Relaxed surfaces of CuGaMgSe3 (Cc)

Miller indices refer to the conventional cell with roughly a = 7.0 Å, b = 12.1 Å, c = 7.0 Å, beta = 109.5°. A slab's termination, or an adsorbate's site, needn't be the most stable one. Unless it was free, the lattice is the bulk crystal's, which may come from another functional.

A (010) slab (4 Cu, 4 Ga, 4 Mg and 12 Se atoms), relaxed in r2SCAN+rVV10:
24
Lattice="6.9408 0 0 -2.2827 6.5592 0 0 0 24.6493" pbc="T T F"
Se 0.045 2.407 7.029
Se 2.38 5.686 7.047
Ga 6.642 0.195 7.706
Cu 1.99 3.486 7.816
Mg -1.035 3.216 9.206
Mg 1.23 6.479 9.181
Se -1.19 5.749 9.323
Se 3.462 2.462 9.378
Cu 0.032 0.034 11.345
Se 0.041 2.426 11.394
Ga 2.305 3.151 11.377
Se 2.445 5.629 11.354
Se 3.586 2.349 13.295
Cu -1.109 3.313 13.304
Se -1.1 5.705 13.256
Ga 1.164 6.431 13.273
Se -0.049 2.469 15.326
Se 2.321 5.741 15.272
Mg -2.176 6.496 15.443
Mg 2.372 3.2 15.468
Cu 3.132 0.206 16.833
Ga 5.501 3.474 16.943
Se 3.522 2.407 17.603
Se -1.097 5.687 17.621

A (13-3) slab (12 Cu, 12 Ga, 12 Mg and 36 Se atoms), relaxed in r2SCAN+rVV10 with the first 24 atoms held:
72
Lattice="12.0472 0 0 3.9746 11.4036 0 0 0 24.583" pbc="T T F"
Se 9.615 2.175 11.177
Se 5.618 7.822 11.216
Mg 7.516 0.745 11.274
Cu 11.531 0.7 11.256
Ga 3.565 0.82 11.309
Se 5.468 2.241 11.256
Mg 3.516 6.395 11.31
Cu 11.525 6.382 11.27
Ga 7.6 6.466 11.348
Se 13.437 7.902 11.327
Se 1.48 2.102 11.397
Se 9.577 7.783 11.368
Se 11.667 4.965 13.225
Se 7.592 10.722 13.186
Cu 5.526 3.525 13.279
Mg 9.565 3.539 13.319
Se 7.439 5.045 13.336
Cu 9.507 9.247 13.264
Mg 5.492 9.292 13.283
Ga 13.589 9.367 13.318
Se 15.492 10.788 13.264
Ga 1.602 3.61 13.357
Se 3.579 4.926 13.377
Se 11.504 10.648 13.406
Se 9.545 7.951 6.927
Se 5.58 2.157 6.973
Se 5.448 7.981 6.966
Se 1.623 2.151 7.133
Se 9.46 2.426 7.189
Se 13.5 7.959 7.356
Mg 7.545 6.703 7.609
Mg 11.468 1.052 7.8
Ga 3.67 1.177 7.797
Cu 7.529 1.229 7.845
Cu 11.409 6.887 7.829
Ga 3.554 6.977 7.847
Cu 5.557 3.236 9.084
Cu 5.459 9.071 9.114
Mg 9.564 9.113 9.136
Mg 1.527 3.639 9.218
Ga 9.577 3.634 9.233
Se 3.696 5.012 9.17
Se 11.569 10.7 9.203
Se 11.503 5.057 9.282
Ga 13.55 9.356 9.33
Se 7.419 10.735 9.332
Se 7.462 4.893 9.425
Se 15.613 10.562 9.418
Se 5.665 2.081 15.189
Se 9.511 7.919 15.241
Se 13.666 7.851 15.213
Se 1.449 2.139 15.317
Cu 11.546 0.453 15.442
Mg 3.611 0.634 15.387
Ga 7.64 0.703 15.444
Se 9.646 2.005 15.377
Cu 3.452 6.211 15.423
Mg 11.535 6.398 15.359
Ga 7.641 6.487 15.387
Se 5.456 7.742 15.378
Cu 9.571 3.939 16.691
Mg 5.531 4.07 16.689
Cu 9.463 9.692 16.745
Ga 1.492 4.024 16.823
Ga 5.527 9.644 16.865
Mg 13.584 9.743 16.868
Se 7.662 5.188 17.355
Se 11.409 10.844 17.438
Se 11.538 4.977 17.493
Se 7.499 10.665 17.536
Se 3.407 5.103 17.57
Se 15.721 10.823 17.611

A (101) slab (12 Cu, 12 Ga, 12 Mg and 36 Se atoms), relaxed in r2SCAN+rVV10 with the first 24 atoms held:
72
Lattice="11.3179 0 0 0 12.1233 0 0 0 24.5206" pbc="T T F"
Ga 5.694 7.033 11.182
Ga 0.035 11.152 11.182
Se 4.246 0.897 11.262
Se 9.824 0.94 11.276
Mg 5.672 2.995 11.286
Mg 0.013 3.067 11.286
Se 4.165 5.121 11.276
Se 9.905 5.165 11.262
Cu 0.025 7.086 11.327
Se 4.394 9.054 11.282
Se 10.053 9.131 11.282
Cu 5.684 11.099 11.327
Ga 2.865 0.971 13.194
Ga 8.524 5.091 13.194
Cu 8.515 1.025 13.338
Se 1.566 2.992 13.294
Se 7.225 3.07 13.294
Cu 2.856 5.037 13.338
Se 1.418 6.959 13.274
Se 6.996 7.002 13.288
Mg 2.844 9.056 13.297
Mg 8.503 9.129 13.297
Se 1.337 11.183 13.288
Se 7.077 11.226 13.274
Se 4.109 0.957 6.989
Se 9.768 5.105 6.989
Se 9.961 8.996 7.043
Se 4.302 9.189 7.043
Se 9.777 0.84 7.171
Se 4.118 5.222 7.171
Mg 10.967 3.01 7.655
Mg 5.308 3.051 7.655
Ga 10.876 6.981 7.771
Cu 5.262 7.218 7.837
Cu 10.921 10.967 7.837
Ga 5.217 11.204 7.771
Cu 3.051 0.979 9.169
Ga 8.524 0.997 9.16
Se 1.601 3.004 9.248
Se 7.259 3.058 9.248
Ga 2.865 5.064 9.16
Cu 8.71 5.083 9.169
Mg 2.893 9.123 9.176
Mg 8.552 9.062 9.176
Se 1.375 7.006 9.333
Se 7.112 6.951 9.271
Se 1.453 11.234 9.271
Se 7.034 11.179 9.333
Se 10.031 0.822 15.205
Se 4.183 0.974 15.248
Se 9.842 5.088 15.248
Se 4.372 5.239 15.205
Ga 11.302 7.054 15.185
Ga 5.643 11.131 15.185
Se 4.414 9.075 15.326
Se 10.073 9.11 15.326
Mg 0.078 2.953 15.422
Mg 5.737 3.109 15.422
Cu 5.987 7.108 15.543
Cu 0.329 11.077 15.543
Ga 8.193 1.063 16.604
Ga 2.534 4.999 16.604
Cu 2.347 0.938 16.773
Cu 8.006 5.123 16.773
Mg 8.102 8.889 16.924
Mg 2.444 9.296 16.924
Se 1.293 6.959 17.244
Se 6.952 11.226 17.244
Se 7.229 2.984 17.475
Se 1.57 3.078 17.475
Se 6.896 6.925 17.703
Se 1.237 11.26 17.703

A (110) slab (8 Cu, 8 Ga, 8 Mg and 24 Se atoms), relaxed in r2SCAN+rVV10 with the first 20 atoms held:
48
Lattice="6.9848 0 0 -2.2683 13.7037 0 0 0 25.8524" pbc="T T F"
Se 3.843 1.882 10.821
Se 2.709 8.734 10.821
Ga 6.148 1.056 10.884
Ga 5.014 7.908 10.884
Se 4.908 5.578 11.716
Se 3.774 12.43 11.716
Mg 0.377 4.734 11.966
Mg -0.758 11.586 11.966
Se 0.362 2.27 12.579
Se -0.772 9.121 12.579
Cu 2.646 1.555 12.926
Cu 1.512 8.407 12.926
Se 1.626 6.133 13.673
Se 0.492 12.984 13.673
Cu 3.858 5.276 13.901
Cu 2.724 12.127 13.901
Se 3.75 2.964 14.527
Se 2.616 9.816 14.527
Mg 6.141 2.168 14.815
Mg 5.007 9.02 14.815
Se 4.788 4.204 7.673
Se 3.647 10.91 7.709
Cu 4.387 12.961 8.153
Cu -0.151 3.91 8.607
Se 0.225 1.365 8.725
Se -1.068 8.03 8.696
Cu -1.237 10.417 8.66
Mg 2.499 0.48 9.266
Mg 1.203 7.313 9.361
Se 1.617 4.879 9.735
Se 0.438 11.725 9.679
Ga 4.015 4.223 9.817
Ga 2.781 11.035 9.906
Se 5.152 6.589 15.504
Se 3.991 13.413 15.507
Ga 0.459 5.821 15.732
Ga -0.662 12.844 15.733
Se -0.572 10.456 16.426
Se 0.41 3.57 16.595
Ga 2.75 2.806 16.719
Ga 1.739 9.448 16.723
Mg 3.652 5.881 17.398
Mg 2.431 12.888 17.405
Se 2.501 0.432 17.525
Se 1.434 7.197 17.525
Cu 4.615 10.479 17.77
Se 3.897 3.734 18.513
Se 2.565 10.677 18.64
